Relaxed structures: F-43m ErNiSb(110) on I-42d CuGaS2(110)

3 cells of ErNiSb(110) on 2 of CuGaS2(110), with [1-1-2] along [1-10]; the film is strained by −2.0% and −3.4% in the plane and +2.0% along its normal. The learned potential PET-MAD placed the film on the substrate, for up to three pairs of terminations. DFT then relaxed up to 6 Å on each side of the interface, with the rest of the substrate held and the rest of the film rigid, and the same atoms of each slab alone.

The interface (24 Cu, 30 Er, 24 Ga, 30 Ni, 48 S and 30 Sb atoms), relaxed in r2SCAN+rVV10:
186
Lattice="4.3727 6.0972 0 -8.5019 6.0972 0 0 0 57.6" pbc="T T F"
S -3.189 2.337 6.904
S -5.254 8.434 6.904
S -7.486 5.406 7.228
S -1.048 5.406 7.228
Ga -5.573 6.471 7.749
Ga 0.864 6.471 7.749
Cu -1.369 3.237 7.757
Cu -3.434 9.334 7.757
Cu -6.149 8.968 8.925
Cu 0.289 8.968 8.925
S 0.088 2.283 9.136
S -4.242 5.25 9.103
S 2.195 5.25 9.103
Ga -2.126 6.092 9.101
Ga 4.312 6.092 9.101
S -1.976 8.38 9.136
S -3.174 2.287 10.969
Ga -1.013 3.061 10.98
S -7.455 5.346 10.987
S -1.018 5.346 10.987
Cu -5.294 6.093 10.965
Cu 1.143 6.093 10.965
S -5.239 8.384 10.969
Ga -3.078 9.158 10.98
Cu 0 0 12.856
S 0.029 2.285 12.857
Ga -4.251 3.049 12.856
Ga 2.186 3.049 12.856
S -4.22 5.337 12.854
S 2.218 5.337 12.854
Cu -2.065 6.097 12.856
S -2.035 8.382 12.857
S -3.187 2.288 14.733
Cu -1.032 3.049 14.731
S -1.003 5.334 14.73
Ga -5.283 6.097 14.731
Ga 1.154 6.097 14.731
S -5.252 8.385 14.733
Cu -3.097 9.146 14.731
S -3.067 11.431 14.73
Ga 0 0 16.607
S 0.031 2.288 16.605
Cu -4.251 3.049 16.607
Cu 2.186 3.049 16.607
S -4.221 5.334 16.609
S 2.216 5.334 16.609
Ga -2.065 6.097 16.607
S -2.033 8.385 16.605
Ga -1.032 3.049 18.483
S -7.438 5.337 18.485
S -1.001 5.337 18.485
Cu -5.283 6.097 18.483
Cu 1.154 6.097 18.483
S -5.254 8.382 18.481
S 1.183 8.382 18.481
Ga -3.097 9.146 18.483
Cu 0 0 20.359
S 0.029 2.285 20.361
Ga -4.251 3.049 20.359
Ga 2.186 3.049 20.359
S -4.22 5.337 20.357
S 2.218 5.337 20.357
Cu -2.065 6.097 20.359
S -2.035 8.382 20.361
S -3.187 2.288 22.236
Cu -1.032 3.049 22.235
S -1.003 5.334 22.233
Ga -5.283 6.097 22.235
Ga 1.154 6.097 22.235
S -5.252 8.385 22.236
Cu -3.097 9.146 22.235
S -3.067 11.431 22.233
S -4.156 5.301 24.043
Ga -0.03 0.065 24.069
Cu 2.106 3.078 24.058
S -2.011 8.385 24.058
S -0.033 2.339 24.162
S 2.216 5.357 24.157
Ga -1.989 6.105 24.151
Cu 0.149 9.111 24.157
Cu -5.323 6.233 25.756
Ga -3.191 9.139 25.849
S -7.43 5.371 25.911
S -0.819 5.365 26.01
S -5.358 8.512 26.037
Ga -1.15 3.093 26.057
S 1.115 8.328 26.06
Cu 1.39 6.037 26.295
S -3.884 5.383 27.393
Cu 4.185 6.197 27.552
S -2.228 8.59 27.77
Cu -1.81 6.337 27.852
S -0.189 2.297 27.988
Ga -4.256 3.115 28.046
Ga -5.296 7.182 28.073
S 2.332 5.242 28.27
Er -4.679 9.654 29.729
Er 2.308 7.571 29.783
Er -3.516 5.496 30.05
Sb -0.659 6.529 30.221
Ni 1.436 5.022 30.328
Ni -5.718 7.15 30.3
Ni 0.099 9.03 30.333
Sb -6.366 4.632 30.375
Sb 0.892 2.636 30.455
Ni -0.775 1.998 32.328
Sb -2.9 3.49 32.398
Sb 2.848 5.553 32.368
Ni -2.199 6.06 32.417
Sb -4.291 7.631 32.382
Ni -3.544 10.131 32.416
Er -0.057 4.591 32.523
Er -7.15 6.558 32.539
Er -1.389 8.572 32.482
Sb 0.659 2.524 34.713
Ni 1.412 5.065 34.713
Er -3.575 5.562 34.664
Sb -0.725 6.59 34.734
Ni -5.715 7.091 34.721
Er 2.19 7.591 34.658
Ni 0.04 9.116 34.711
Er -4.946 9.633 34.674
Sb -2.092 10.631 34.721
Ni -0.789 2.005 36.942
Sb -2.909 3.531 36.941
Er -0.011 4.547 36.942
Sb 2.84 5.564 36.941
Ni -2.165 6.069 36.942
Er -7.136 6.58 36.942
Sb -4.286 7.596 36.941
Er -1.387 8.612 36.942
Ni -3.542 10.134 36.942
Sb 0.653 2.515 39.196
Ni 1.397 5.053 39.197
Er -3.573 5.563 39.197
Sb -0.723 6.58 39.196
Ni -5.728 7.085 39.197
Er 2.176 7.596 39.197
Ni 0.021 9.118 39.197
Er -4.95 9.628 39.197
Sb -2.099 10.645 39.196
Ni -0.789 2.005 41.453
Sb -2.909 3.531 41.451
Er -0.011 4.547 41.453
Sb 2.84 5.564 41.451
Ni -2.165 6.069 41.453
Er -7.136 6.58 41.453
Sb -4.286 7.596 41.451
Er -1.387 8.612 41.453
Ni -3.542 10.134 41.453
Sb 0.653 2.515 43.707
Ni 1.397 5.053 43.708
Er -3.573 5.563 43.708
Sb -0.723 6.58 43.707
Ni -5.728 7.085 43.708
Er 2.176 7.596 43.708
Ni 0.021 9.118 43.708
Er -4.95 9.628 43.708
Sb -2.099 10.645 43.707
Ni -0.789 2.005 45.963
Sb -2.909 3.531 45.962
Er -0.011 4.547 45.964
Sb 2.84 5.564 45.962
Ni -2.165 6.069 45.963
Er -7.136 6.58 45.964
Sb -4.286 7.596 45.962
Er -1.387 8.612 45.964
Ni -3.542 10.134 45.963
Ni 1.374 5.041 48.246
Er -3.573 5.56 48.239
Ni -5.752 7.073 48.246
Er 2.176 7.592 48.239
Ni -0.003 9.106 48.246
Er -4.949 9.624 48.239
Sb 0.664 2.52 48.26
Sb -0.713 6.585 48.26
Sb -2.089 10.649 48.26
Ni -0.842 1.981 50.35
Ni -2.219 6.046 50.35
Ni -3.595 10.111 50.35
Sb -2.864 3.553 50.619
Er 0.034 4.562 50.568
Sb 2.885 5.585 50.619
Er -7.091 6.594 50.568
Sb -4.241 7.617 50.619
Er -1.342 8.627 50.568

The strained slab of F-43m ErNiSb(110) alone (30 Er, 30 Ni and 30 Sb atoms), relaxed in r2SCAN+rVV10:
90
Lattice="4.3727 6.0972 0 -8.5019 6.0972 0 0 0 34.56" pbc="T T F"
Sb 0.68 2.558 7.047
Sb -0.697 6.623 7.047
Sb -2.073 10.688 7.047
Er -3.55 5.596 7.171
Er 2.199 7.629 7.171
Er -4.927 9.661 7.171
Ni 1.393 5.077 7.361
Ni -5.732 7.109 7.361
Ni 0.017 9.142 7.361
Ni -0.808 2.019 9.415
Sb -2.866 3.57 9.4
Er 0.019 4.578 9.399
Sb 2.883 5.603 9.4
Ni -2.184 6.084 9.415
Er -7.107 6.611 9.399
Sb -4.242 7.635 9.4
Er -1.358 8.643 9.399
Ni -3.56 10.149 9.415
Sb 0.673 2.546 11.659
Ni 1.429 5.088 11.665
Er -3.555 5.594 11.656
Sb -0.704 6.611 11.659
Ni -5.697 7.121 11.665
Er 2.194 7.627 11.656
Ni 0.052 9.153 11.665
Er -4.932 9.659 11.656
Sb -2.08 10.675 11.659
Ni -0.763 2.038 13.907
Sb -2.883 3.565 13.906
Er 0.015 4.581 13.907
Sb 2.866 5.597 13.906
Ni -2.139 6.103 13.907
Er -7.11 6.613 13.907
Sb -4.26 7.63 13.906
Er -1.361 8.646 13.907
Ni -3.516 10.168 13.907
Sb 0.68 2.549 16.161
Ni 1.424 5.087 16.162
Er -3.547 5.597 16.162
Sb -0.697 6.613 16.161
Ni -5.702 7.119 16.162
Er 2.202 7.629 16.162
Ni 0.047 9.152 16.162
Er -4.924 9.662 16.162
Sb -2.073 10.678 16.161
Ni -0.763 2.038 18.418
Sb -2.883 3.565 18.416
Er 0.015 4.581 18.418
Sb 2.866 5.597 18.416
Ni -2.139 6.103 18.418
Er -7.11 6.613 18.418
Sb -4.26 7.63 18.416
Er -1.361 8.646 18.418
Ni -3.516 10.168 18.418
Sb 0.68 2.549 20.672
Ni 1.424 5.087 20.673
Er -3.547 5.597 20.673
Sb -0.697 6.613 20.672
Ni -5.702 7.119 20.673
Er 2.202 7.629 20.673
Ni 0.047 9.152 20.673
Er -4.924 9.662 20.673
Sb -2.073 10.678 20.672
Ni -0.763 2.038 22.928
Sb -2.883 3.565 22.927
Er 0.015 4.581 22.928
Sb 2.866 5.597 22.927
Ni -2.139 6.103 22.928
Er -7.11 6.613 22.928
Sb -4.26 7.63 22.927
Er -1.361 8.646 22.928
Ni -3.516 10.168 22.928
Sb 0.69 2.553 25.225
Ni 1.4 5.075 25.211
Er -3.546 5.593 25.204
Sb -0.686 6.618 25.225
Ni -5.726 7.107 25.211
Er 2.203 7.626 25.204
Ni 0.023 9.139 25.211
Er -4.923 9.658 25.204
Sb -2.063 10.683 25.225
Ni -0.816 2.015 27.314
Ni -2.193 6.08 27.314
Ni -3.569 10.145 27.314
Er 0.061 4.595 27.533
Er -7.065 6.628 27.533
Er -1.316 8.66 27.533
Sb -2.838 3.586 27.584
Sb 2.911 5.619 27.584
Sb -4.215 7.651 27.584
